Relaxed structures: LiZrMn2Se6

One point defect at a time was put into LiZrMn2Se6: Li-on-Mn antisite; Se vacancy (next to 3 Zr); Zr interstitial. The perfect cell has 30 atoms. Its lattice was held, and the atoms relaxed.

LiZrMn2Se6 (P-3m1), spin-polarized, relaxed in r2SCAN+rVV10:
{"group": "P-3m1", "cell": {"a": 3.69, "c": 18.175}, "sites": [["Li", "1a", 0, 0, 0], ["Mn", "2c", 0, 0, 0.1714], ["Se", "2d", "1/3", "2/3", 0.0907], ["Se", "2d", "1/3", "2/3", 0.4112], ["Se", "2d", "1/3", "2/3", 0.7548], ["Zr", "1b", 0, 0, 0.5]]}

LiZrMn2Se6 (P-3m1), spin-polarized, relaxed in rVV10:
{"group": "P-3m1", "cell": {"a": 3.719, "c": 18.168}, "sites": [["Li", "1a", 0, 0, 0], ["Mn", "2c", 0, 0, 0.1736], ["Se", "2d", "1/3", "2/3", 0.0919], ["Se", "2d", "1/3", "2/3", 0.4094], ["Se", "2d", "1/3", "2/3", 0.7524], ["Zr", "1b", 0, 0, 0.5]]}

A neutral Li-on-Mn antisite in LiZrMn2Se6 (P-3m1), 30-atom cell, spin-polarized, relaxed in r2SCAN+rVV10:
{"group": "P31m", "cell": {"a": 6.391, "c": 18.175}, "sites": [["Li", "1a", 0, 0, 0.8202], ["Li", "1a", 0, 0, 0.9859], ["Li", "2b", "1/3", "2/3", 0.9964], ["Mn", "1a", 0, 0, 0.1718], ["Mn", "2b", "1/3", "2/3", 0.1725], ["Mn", "2b", "1/3", "2/3", 0.831], ["Se", "3c", 0, 0.3289, 0.0937], ["Se", "3c", 0, 0.3332, 0.412], ["Se", "3c", 0, 0.371, 0.7552], ["Se", "3c", 0, 0.6538, 0.9095], ["Se", "3c", 0, 0.6664, 0.5896], ["Se", "3c", 0, 0.6709, 0.2463], ["Zr", "1a", 0, 0, 0.5013], ["Zr", "2b", "1/3", "2/3", 0.5009]]}

A neutral Li-on-Mn antisite in LiZrMn2Se6 (P-3m1), 30-atom cell, spin-polarized, relaxed in rVV10:
{"group": "P31m", "cell": {"a": 6.442, "c": 18.168}, "sites": [["Li", "1a", 0, 0, 0.8179], ["Li", "1a", 0, 0, 0.9835], ["Li", "2b", "1/3", "2/3", 0.9951], ["Mn", "1a", 0, 0, 0.1752], ["Mn", "2b", "1/3", "2/3", 0.1744], ["Mn", "2b", "1/3", "2/3", 0.8296], ["Se", "3c", 0, 0.3313, 0.0977], ["Se", "3c", 0, 0.3328, 0.4088], ["Se", "3c", 0, 0.372, 0.7535], ["Se", "3c", 0, 0.6549, 0.91], ["Se", "3c", 0, 0.6658, 0.2483], ["Se", "3c", 0, 0.6659, 0.5901], ["Zr", "1a", 0, 0, 0.5005], ["Zr", "2b", "1/3", "2/3", 0.4996]]}

A neutral Se vacancy (next to 3 Zr) in LiZrMn2Se6 (P-3m1), 30-atom cell, spin-polarized, relaxed in r2SCAN+rVV10:
{"group": "P31m", "cell": {"a": 6.391, "c": 18.175}, "sites": [["Li", "3c", 0, 0.3328, 0.9997], ["Mn", "3c", 0, 0.3339, 0.1719], ["Mn", "3c", 0, 0.3342, 0.8276], ["Se", "1a", 0, 0, 0.2458], ["Se", "1a", 0, 0, 0.909], ["Se", "2b", "1/3", "2/3", 0.2465], ["Se", "2b", "1/3", "2/3", 0.5925], ["Se", "2b", "1/3", "2/3", 0.908], ["Se", "3c", 0, 0.6665, 0.0912], ["Se", "3c", 0, 0.6706, 0.7531], ["Se", "3c", 0, 0.6905, 0.4125], ["Zr", "3c", 0, 0.3767, 0.4972]]}

A neutral Se vacancy (next to 3 Zr) in LiZrMn2Se6 (P-3m1), 30-atom cell, spin-polarized, relaxed in rVV10:
{"group": "P31m", "cell": {"a": 6.442, "c": 18.168}, "sites": [["Li", "3c", 0, 0.3329, 0.9997], ["Mn", "3c", 0, 0.3339, 0.1733], ["Mn", "3c", 0, 0.3345, 0.8262], ["Se", "1a", 0, 0, 0.247], ["Se", "1a", 0, 0, 0.9084], ["Se", "2b", "1/3", "2/3", 0.248], ["Se", "2b", "1/3", "2/3", 0.5949], ["Se", "2b", "1/3", "2/3", 0.9073], ["Se", "3c", 0, 0.6664, 0.0919], ["Se", "3c", 0, 0.6712, 0.7517], ["Se", "3c", 0, 0.6896, 0.4108], ["Zr", "3c", 0, 0.3766, 0.4975]]}

A neutral Zr interstitial in LiZrMn2Se6 (P-3m1), 30-atom cell, spin-polarized, relaxed in r2SCAN+rVV10:
{"group": "P31m", "cell": {"a": 6.391, "c": 18.175}, "sites": [["Li", "1a", 0, 0, 0.9951], ["Li", "2b", "1/3", "2/3", 0.9959], ["Mn", "1a", 0, 0, 0.156], ["Mn", "1a", 0, 0, 0.8253], ["Mn", "2b", "1/3", "2/3", 0.1641], ["Mn", "2b", "1/3", "2/3", 0.8254], ["Se", "3c", 0, 0.3336, 0.7522], ["Se", "3c", 0, 0.3374, 0.4203], ["Se", "3c", 0, 0.3383, 0.082], ["Se", "3c", 0, 0.6626, 0.2477], ["Se", "3c", 0, 0.6659, 0.5999], ["Se", "3c", 0, 0.6663, 0.9044], ["Zr", "1a", 0, 0, 0.3232], ["Zr", "1a", 0, 0, 0.5137], ["Zr", "2b", "1/3", "2/3", 0.5124]]}

A neutral Zr interstitial in LiZrMn2Se6 (P-3m1), 30-atom cell, spin-polarized, relaxed in rVV10:
{"group": "P31m", "cell": {"a": 6.442, "c": 18.168}, "sites": [["Li", "1a", 0, 0, 0.996], ["Li", "2b", "1/3", "2/3", 0.9962], ["Mn", "1a", 0, 0, 0.1654], ["Mn", "1a", 0, 0, 0.8263], ["Mn", "2b", "1/3", "2/3", 0.1621], ["Mn", "2b", "1/3", "2/3", 0.8258], ["Se", "3c", 0, 0.3261, 0.0834], ["Se", "3c", 0, 0.3325, 0.7531], ["Se", "3c", 0, 0.3411, 0.418], ["Se", "3c", 0, 0.6637, 0.2435], ["Se", "3c", 0, 0.6654, 0.904], ["Se", "3c", 0, 0.6677, 0.6018], ["Zr", "1a", 0, 0, 0.3241], ["Zr", "1a", 0, 0, 0.5117], ["Zr", "2b", "1/3", "2/3", 0.513]]}
